Relaxed crystal structures

In8Se (I4/mmm), relaxed in r2SCAN:
{"group": "I4/mmm", "cell": {"a": 11.672, "c": 3.499}, "sites": [["In", "8h", 0.3472, 0.3472, 0], ["In", "8i", 0.3342, 0, 0], ["Se", "2a", 0, 0, 0]]}

Ta8Au (I4/mmm), relaxed in r2SCAN:
{"group": "I4/mmm", "cell": {"a": 9.666, "c": 3.445}, "sites": [["Ta", "8h", 0.3315, 0.3315, 0], ["Ta", "8i", 0.3322, 0, 0], ["Au", "2a", 0, 0, 0]]}

Ta8Ag (I4/mmm), relaxed in r2SCAN:
{"group": "I4/mmm", "cell": {"a": 9.697, "c": 3.434}, "sites": [["Ta", "8h", 0.3308, 0.3308, 0], ["Ta", "8i", 0.3324, 0, 0], ["Ag", "2a", 0, 0, 0]]}

Li8Hg (I4/mmm), relaxed in r2SCAN:
{"group": "I4/mmm", "cell": {"a": 8.884, "c": 4.346}, "sites": [["Li", "8h", 0.3422, 0.3422, 0], ["Li", "8i", 0.3241, 0, 0], ["Hg", "2a", 0, 0, 0]]}

Li8Cd (I4/mmm), relaxed in r2SCAN:
{"group": "I4/mmm", "cell": {"a": 8.97, "c": 4.398}, "sites": [["Li", "8h", 0.3394, 0.3394, 0], ["Li", "8i", 0.3278, 0, 0], ["Cd", "2a", 0, 0, 0]]}

Ca8La (I4/mmm), relaxed in r2SCAN:
{"group": "I4/mmm", "cell": {"a": 11.62, "c": 5.715}, "sites": [["Ca", "8h", 0.3356, 0.3356, 0], ["Ca", "8i", 0.3313, 0, 0], ["La", "2a", 0, 0, 0]]}

LiSr8 (I4/mmm), relaxed in r2SCAN:
{"group": "I4/mmm", "cell": {"a": 14.155, "c": 4.711}, "sites": [["Li", "2a", 0, 0, 0], ["Sr", "8h", 0.3426, 0.3426, 0], ["Sr", "8i", 0.3357, 0, 0]]}
